Relaxed structures: P-4m2 CdZnTe2(100) [zincblende (110)] on P63/mmc InGaO3(10-12)

3 cells of CdZnTe2(100) on 2 of InGaO3(10-12), with [001] along [1-210]; the film is strained by +4.1% and +0.3% in the plane and −1.9% along its normal. The learned potential PET-MAD placed the film on the substrate, for up to three pairs of terminations. DFT then relaxed up to 6 Å on each side of the interface, with the rest of the substrate held and the rest of the film rigid, and the same atoms of each slab alone.

The strained slab of P-4m2 CdZnTe2(100) [zincblende (110)] alone (15 Cd, 30 Te and 15 Zn atoms), relaxed in r2SCAN+rVV10:
60
Lattice="6.643 0 0 0 13.3323 0 0 0 33.6" pbc="T T F"
Te 2.435 1.583 6.88
Te 2.433 6.027 6.881
Te 2.434 10.471 6.881
Zn 3.57 3.805 7.666
Zn 3.568 8.248 7.667
Zn 3.569 12.691 7.666
Cd 0.722 1.577 9.122
Cd 0.72 6.023 9.123
Cd 0.721 10.465 9.122
Te 5.596 3.799 9.306
Te 5.593 8.244 9.309
Te 5.593 12.687 9.308
Te 2.493 1.568 11.382
Zn 3.999 3.788 11.45
Te 2.491 6.009 11.385
Te 2.49 10.456 11.383
Zn 3.997 8.232 11.452
Zn 3.997 12.676 11.452
Cd 0.701 1.556 13.584
Te 5.572 3.779 13.582
Cd 0.701 6 13.584
Te 5.572 8.223 13.582
Cd 0.701 10.444 13.584
Te 5.572 12.667 13.582
Te 2.525 1.557 15.755
Zn 4.028 3.779 15.756
Te 2.525 6.001 15.755
Zn 4.028 8.223 15.756
Te 2.525 10.445 15.755
Zn 4.028 12.667 15.756
Cd 0.701 1.556 17.93
Te 5.572 3.779 17.928
Cd 0.701 6 17.93
Te 5.572 8.223 17.928
Cd 0.701 10.444 17.93
Te 5.572 12.667 17.928
Te 2.525 1.557 20.101
Zn 4.028 3.779 20.102
Te 2.525 6.001 20.101
Zn 4.028 8.223 20.102
Te 2.525 10.445 20.101
Zn 4.028 12.667 20.102
Cd 0.701 1.556 22.276
Te 5.572 3.779 22.274
Cd 0.701 6 22.276
Te 5.572 8.223 22.274
Cd 0.701 10.444 22.276
Te 5.572 12.667 22.274
Te 2.539 1.565 24.448
Te 2.539 6.009 24.448
Te 2.539 10.453 24.448
Zn 4.053 3.786 24.49
Zn 4.053 8.23 24.49
Zn 4.053 12.674 24.49
Cd 0.243 1.566 26.004
Cd 0.243 6.01 26.004
Cd 0.243 10.454 26.004
Te 5.422 3.787 26.721
Te 5.422 8.231 26.721
Te 5.422 12.675 26.721

The interface (15 Cd, 28 Ga, 28 In, 84 O, 30 Te and 15 Zn atoms), relaxed in r2SCAN+rVV10:
200
Lattice="6.643 0 0 0 13.3323 0 0 0 53.76" pbc="T T F"
O 1.644 6.358 7.228
O 4.965 6.358 7.228
O 1.664 2.352 7.514
O 4.986 2.352 7.514
O 3.318 10.963 8
O 6.639 10.963 8
Ga 0.003 2.117 8.174
Ga 3.325 2.117 8.174
In 3.307 5.934 8.272
In 6.628 5.934 8.272
In 1.659 12.188 8.653
In 4.98 12.188 8.653
O -0.001 0.28 8.827
O 3.321 0.28 8.827
Ga 0 9.484 9.12
Ga 3.322 9.484 9.12
O 3.319 7.758 9.694
O 6.641 7.758 9.694
O 0.001 3.117 9.815
O 3.323 3.117 9.815
O 1.665 5.364 9.792
O 4.987 5.364 9.792
O 1.662 10.02 9.877
O 4.983 10.02 9.877
Ga 1.662 3.62 10.614
Ga 4.984 3.62 10.614
O 1.662 12.451 10.802
O 4.983 12.451 10.802
In 0.001 0.505 11.095
In 3.322 0.505 11.095
In 1.659 7.049 11.065
In 4.981 7.049 11.065
O 1.663 1.823 11.504
O 4.984 1.823 11.504
Ga 1.661 10.677 11.656
Ga 4.983 10.677 11.656
O 1.66 4.423 12.392
O 4.982 4.423 12.392
O 0 6.609 12.386
O 3.321 6.609 12.386
O 1.661 8.874 12.351
O 4.982 8.874 12.351
O 0.001 11.049 12.449
O 3.322 11.049 12.449
O 0 0.339 13.281
O 3.322 0.339 13.281
Ga 0 4.827 13.259
Ga 3.322 4.827 13.259
In 1.661 1.701 13.692
In 4.982 1.701 13.692
In 0 8.367 13.692
In 3.322 8.367 13.692
O 0 3.063 14.103
O 3.322 3.063 14.103
Ga 0 11.907 14.124
Ga 3.322 11.907 14.124
O 0 5.655 14.989
O 3.322 5.655 14.989
O 1.661 7.832 15.011
O 4.982 7.832 15.011
O 0 10.143 14.968
O 3.322 10.143 14.968
O 1.661 12.321 14.989
O 4.982 12.321 14.989
O 1.661 1.58 15.875
O 4.982 1.58 15.875
Ga 1.661 6.069 15.854
Ga 4.982 6.069 15.854
In 0 2.942 16.287
In 3.322 2.942 16.287
In 1.661 9.608 16.287
In 4.982 9.608 16.287
O 1.661 4.305 16.698
O 4.982 4.305 16.698
Ga 1.661 13.148 16.719
Ga 4.982 13.148 16.719
O 0 0.23 17.584
O 3.322 0.23 17.584
O 1.661 6.896 17.584
O 4.982 6.896 17.584
O 0 9.074 17.605
O 3.322 9.074 17.605
O 1.661 11.385 17.563
O 4.982 11.385 17.563
Ga 0 7.31 18.449
Ga 3.322 7.31 18.449
O 0 2.821 18.471
O 3.322 2.821 18.471
In 1.661 4.184 18.882
In 4.982 4.184 18.882
In 0 10.85 18.882
In 3.322 10.85 18.882
Ga 0 1.057 19.314
Ga 3.322 1.057 19.314
O 0 5.546 19.293
O 3.322 5.546 19.293
O 1.659 1.503 20.145
O 3.314 8.141 20.143
O 0.016 8.155 20.139
O 4.981 1.475 20.156
O 1.662 10.322 20.198
O 4.98 10.33 20.199
O -0.001 12.612 20.184
O 3.314 12.614 20.181
Ga 4.984 8.555 20.941
Ga 1.669 8.523 20.99
O 1.659 4.077 21.1
O 4.979 4.078 21.089
In 0.015 5.446 21.48
In 3.312 5.457 21.47
In 1.656 12.08 21.512
In 4.974 12.117 21.499
O 4.998 6.798 21.769
Ga 1.645 2.28 21.923
Ga 4.973 2.271 21.909
O 1.655 6.808 21.925
O 1.635 0.521 22.67
O 4.975 0.515 22.716
O 4.978 9.264 22.7
O 1.684 9.355 22.678
O 3.323 2.66 22.784
O 6.612 2.701 22.774
O 3.342 11.513 22.893
O 6.608 11.475 22.889
Ga 0.022 9.722 23.465
Ga 3.306 9.786 23.557
O 3.396 5.51 23.663
O 6.593 5.558 23.743
In 5.001 7.024 23.908
In 3.243 0.049 24.162
In 6.602 0.004 24.154
In 1.689 6.861 24.246
Ga 3.301 3.749 24.335
Ga 6.607 3.766 24.347
O 3.371 8.203 24.518
O 0.012 8.234 24.564
O 1.625 3.538 24.965
O 4.964 3.508 25.127
O 1.581 12.858 25.214
O 4.931 13.054 25.289
Te 2.634 10.599 26.753
Te 2.648 6.038 26.988
Te 2.685 1.623 27.215
Cd 4.409 3.705 27.365
Cd 4.064 8.394 27.419
Cd 4.369 12.757 27.366
Zn 1.238 10.587 29.024
Te 6.335 8.372 29.051
Zn 1.162 6.164 29.196
Te 6.402 12.776 29.221
Zn 1.213 1.691 29.301
Te 6.382 3.94 29.25
Te 2.757 6.199 31.327
Cd 4.572 8.41 31.303
Te 2.73 10.567 31.277
Cd 4.52 12.764 31.331
Te 2.791 1.692 31.425
Cd 4.483 3.953 31.363
Zn 1.201 1.718 33.507
Te 6.341 3.939 33.506
Zn 1.201 6.162 33.507
Te 6.341 8.383 33.506
Zn 1.201 10.606 33.507
Te 6.341 12.827 33.506
Te 2.745 1.717 35.679
Cd 4.517 3.938 35.681
Te 2.745 6.161 35.679
Cd 4.517 8.382 35.681
Te 2.745 10.605 35.679
Cd 4.517 12.826 35.681
Zn 1.201 1.718 37.853
Te 6.341 3.939 37.852
Zn 1.201 6.162 37.853
Te 6.341 8.383 37.852
Zn 1.201 10.606 37.853
Te 6.341 12.827 37.852
Te 2.745 1.717 40.025
Cd 4.517 3.938 40.027
Te 2.745 6.161 40.025
Cd 4.517 8.382 40.027
Te 2.745 10.605 40.025
Cd 4.517 12.826 40.027
Zn 1.201 1.718 42.199
Te 6.341 3.939 42.198
Zn 1.201 6.162 42.199
Te 6.341 8.383 42.198
Zn 1.201 10.606 42.199
Te 6.341 12.827 42.198
Te 2.808 1.728 44.319
Te 2.808 6.172 44.319
Te 2.808 10.616 44.319
Cd 4.588 3.951 44.465
Cd 4.588 8.395 44.465
Cd 4.588 12.839 44.465
Zn 0.777 1.733 45.952
Zn 0.777 6.177 45.952
Zn 0.777 10.621 45.952
Te 6.282 3.955 46.727
Te 6.282 8.399 46.727
Te 6.282 12.844 46.727

The strained slab of P-4m2 CdZnTe2(100) [zincblende (110)] alone (15 Cd, 30 Te and 15 Zn atoms), relaxed in r2SCAN+rVV10:
60
Lattice="6.643 0 0 0 13.3323 0 0 0 33.6" pbc="T T F"
Te 2.108 1.565 6.882
Te 2.107 6.008 6.885
Te 2.11 10.453 6.884
Cd 3.572 3.787 7.612
Cd 3.571 8.23 7.61
Cd 3.572 12.676 7.61
Zn 0.733 1.564 9.107
Zn 0.731 6.005 9.108
Zn 0.733 10.452 9.107
Te 5.866 3.786 9.168
Te 5.867 8.23 9.168
Te 5.867 12.676 9.169
Te 2.266 1.558 11.318
Te 2.266 6 11.318
Te 2.266 10.445 11.319
Cd 4.044 3.778 11.36
Cd 4.042 8.221 11.362
Cd 4.042 12.667 11.362
Zn 0.741 1.547 13.499
Te 5.881 3.769 13.498
Zn 0.741 5.991 13.499
Te 5.881 8.213 13.498
Zn 0.741 10.435 13.499
Te 5.881 12.657 13.498
Te 2.285 1.547 15.67
Cd 4.057 3.768 15.672
Te 2.285 5.991 15.67
Cd 4.057 8.212 15.672
Te 2.285 10.435 15.67
Cd 4.057 12.656 15.672
Zn 0.741 1.547 17.845
Te 5.881 3.769 17.844
Zn 0.741 5.991 17.845
Te 5.881 8.213 17.844
Zn 0.741 10.435 17.845
Te 5.881 12.657 17.844
Te 2.285 1.547 20.016
Cd 4.057 3.768 20.018
Te 2.285 5.991 20.016
Cd 4.057 8.212 20.018
Te 2.285 10.435 20.016
Cd 4.057 12.656 20.018
Zn 0.741 1.547 22.191
Te 5.881 3.769 22.189
Zn 0.741 5.991 22.191
Te 5.881 8.213 22.189
Zn 0.741 10.435 22.191
Te 5.881 12.657 22.189
Te 2.349 1.558 24.31
Te 2.349 6.002 24.31
Te 2.349 10.446 24.31
Cd 4.128 3.781 24.457
Cd 4.128 8.225 24.457
Cd 4.128 12.669 24.457
Zn 0.317 1.562 25.943
Zn 0.317 6.006 25.943
Zn 0.317 10.45 25.943
Te 5.822 3.785 26.718
Te 5.822 8.229 26.718
Te 5.822 12.673 26.718
